Relaxed structures: R-3c Al2O3(0001) on Pnma Sb2Se3(100)

5 cells of Al2O3(0001) on 2 of Sb2Se3(100), with [10-10] along [010]; the film is strained by −2.0% and −2.9% in the plane and +1.3% along its normal. The learned potential PET-MAD placed the film on the substrate, for up to three pairs of terminations. DFT then relaxed up to 6 Å on each side of the interface, with the rest of the substrate held and the rest of the film rigid, and the same atoms of each slab alone.

The strained slab of R-3c Al2O3(0001) alone (80 Al and 120 O atoms), relaxed in r2SCAN+rVV10:
200
Lattice="-7.983 0 0 -3.9915 -11.6356 0 0 0 30.24" pbc="T T F"
Al -8.931 -9.627 7.231
Al -4.939 -7.3 7.231
Al -8.931 -4.973 7.231
Al -4.939 -2.645 7.231
Al -0.948 -0.318 7.231
O -8.893 -11.282 7.455
O -11.516 -11.081 7.454
O -6.383 -11.146 7.457
O -4.902 -8.955 7.455
O -10.374 -8.819 7.457
O -7.524 -8.754 7.454
O -8.893 -6.628 7.455
O -6.382 -6.491 7.457
O -3.533 -6.427 7.454
O -4.902 -4.301 7.455
O -2.391 -4.164 7.457
O -7.524 -4.1 7.454
O -0.91 -1.974 7.455
O -6.382 -1.837 7.457
O -3.533 -1.772 7.454
Al -6.272 -9.621 8.379
Al -10.263 -7.294 8.379
Al -6.272 -4.966 8.379
Al -2.28 -2.64 8.379
Al -6.272 -0.312 8.379
Al -3.607 -9.62 8.626
Al -7.598 -7.293 8.626
Al -3.607 -4.966 8.626
Al -7.598 -2.638 8.626
Al -3.607 -0.311 8.626
O -10.264 -10.494 9.637
O -7.516 -10.347 9.638
O -5.02 -10.341 9.642
O -6.273 -8.166 9.637
O -9.011 -8.014 9.642
O -3.524 -8.021 9.638
O -2.281 -5.839 9.637
O -7.516 -5.693 9.638
O -5.019 -5.687 9.642
O -6.273 -3.512 9.637
O -9.011 -3.359 9.642
O -3.524 -3.366 9.638
O -2.281 -1.185 9.637
O -7.516 -1.039 9.638
O -5.019 -1.032 9.642
Al -8.934 -9.617 10.532
Al -4.942 -7.29 10.532
Al -8.934 -4.962 10.532
Al -4.942 -2.635 10.532
Al -0.951 -0.308 10.532
Al -6.264 -9.62 10.968
Al -10.256 -7.293 10.968
Al -6.264 -4.966 10.968
Al -2.273 -2.639 10.968
Al -6.264 -0.311 10.968
O -11.689 -11.227 11.84
O -6.167 -11.229 11.838
O -8.929 -11.049 11.84
O -10.159 -8.902 11.838
O -7.697 -8.9 11.84
O -4.937 -8.721 11.84
O -6.167 -6.575 11.838
O -3.706 -6.572 11.84
O -8.929 -6.394 11.84
O -7.697 -4.245 11.84
O -2.176 -4.248 11.838
O -4.937 -4.067 11.84
O -6.167 -1.921 11.838
O -3.706 -1.918 11.84
O -0.946 -1.74 11.84
Al -3.609 -9.619 12.708
Al -7.601 -7.292 12.708
Al -3.609 -4.965 12.708
Al -7.601 -2.638 12.708
Al -3.609 -0.311 12.708
Al -8.924 -9.617 13.159
Al -4.933 -7.29 13.159
Al -8.924 -4.963 13.159
Al -4.933 -2.635 13.159
Al -0.941 -0.308 13.159
O -7.596 -10.514 14.026
O -10.358 -10.333 14.029
O -4.838 -10.335 14.025
O -3.604 -8.187 14.026
O -8.829 -8.008 14.025
O -6.367 -8.006 14.029
O -7.596 -5.859 14.026
O -4.838 -5.681 14.025
O -2.376 -5.679 14.029
O -3.604 -3.532 14.026
O -8.829 -3.354 14.025
O -6.367 -3.352 14.029
O -7.596 -1.205 14.026
O -4.838 -1.027 14.025
O -2.376 -1.025 14.029
Al -6.27 -9.616 14.895
Al -10.261 -7.289 14.895
Al -6.27 -4.962 14.895
Al -2.278 -2.635 14.895
Al -6.27 -0.307 14.895
Al -3.603 -9.619 15.346
Al -7.594 -7.292 15.346
Al -3.603 -4.965 15.346
Al -7.594 -2.638 15.346
Al -3.603 -0.31 15.346
O -11.489 -11.229 16.212
O -9.028 -11.227 16.215
O -6.268 -11.049 16.214
O -7.498 -8.902 16.212
O -5.036 -8.9 16.215
O -10.259 -8.721 16.214
O -9.028 -6.572 16.215
O -3.506 -6.575 16.212
O -6.268 -6.394 16.214
O -7.498 -4.248 16.212
O -5.036 -4.245 16.215
O -2.276 -4.067 16.214
O -3.506 -1.921 16.212
O -1.045 -1.918 16.215
O -6.268 -1.74 16.214
Al -8.931 -9.619 17.082
Al -4.94 -7.292 17.082
Al -8.931 -4.965 17.082
Al -4.94 -2.638 17.082
Al -0.948 -0.311 17.082
Al -6.263 -9.617 17.534
Al -10.255 -7.29 17.534
Al -6.263 -4.963 17.534
Al -2.272 -2.635 17.534
Al -6.263 -0.308 17.534
O -4.935 -10.514 18.401
O -10.16 -10.335 18.399
O -7.698 -10.333 18.404
O -8.926 -8.187 18.401
O -6.168 -8.008 18.399
O -3.706 -8.006 18.404
O -4.935 -5.859 18.401
O -7.697 -5.679 18.404
O -2.176 -5.681 18.399
O -8.926 -3.532 18.401
O -6.168 -3.354 18.399
O -3.706 -3.352 18.404
O -4.935 -1.205 18.401
O -7.697 -1.025 18.404
O -2.176 -1.027 18.399
Al -3.609 -9.615 19.274
Al -7.6 -7.288 19.274
Al -3.608 -4.961 19.274
Al -7.6 -2.634 19.274
Al -3.608 -0.307 19.274
Al -8.923 -9.619 19.709
Al -4.931 -7.291 19.709
Al -8.923 -4.964 19.709
Al -4.931 -2.637 19.709
Al -0.94 -0.31 19.709
O -8.847 -11.221 20.596
O -6.349 -11.215 20.6
O -11.583 -11.07 20.6
O -10.34 -8.888 20.6
O -4.855 -8.894 20.596
O -7.591 -8.743 20.6
O -8.847 -6.567 20.596
O -6.349 -6.561 20.6
O -3.6 -6.416 20.6
O -4.855 -4.24 20.596
O -2.357 -4.233 20.6
O -7.591 -4.089 20.6
O -6.349 -1.906 20.6
O -0.864 -1.913 20.596
O -3.6 -1.762 20.6
Al -6.267 -9.616 21.611
Al -10.258 -7.289 21.611
Al -6.267 -4.962 21.611
Al -2.275 -2.634 21.611
Al -6.267 -0.307 21.611
Al -3.603 -9.615 21.857
Al -7.594 -7.288 21.857
Al -3.603 -4.96 21.857
Al -7.594 -2.633 21.857
Al -3.603 -0.306 21.857
O -10.332 -10.483 22.784
O -7.484 -10.415 22.779
O -4.975 -10.282 22.782
O -6.34 -8.156 22.784
O -3.492 -8.088 22.779
O -8.966 -7.955 22.782
O -7.484 -5.761 22.779
O -2.349 -5.829 22.784
O -4.975 -5.628 22.782
O -6.34 -3.502 22.784
O -3.492 -3.433 22.779
O -8.966 -3.3 22.782
O -2.349 -1.175 22.784
O -7.484 -1.106 22.779
O -4.975 -0.973 22.782
Al -8.927 -9.609 23.027
Al -4.936 -7.282 23.027
Al -8.927 -4.954 23.027
Al -4.936 -2.627 23.027
Al -0.944 -0.3 23.027
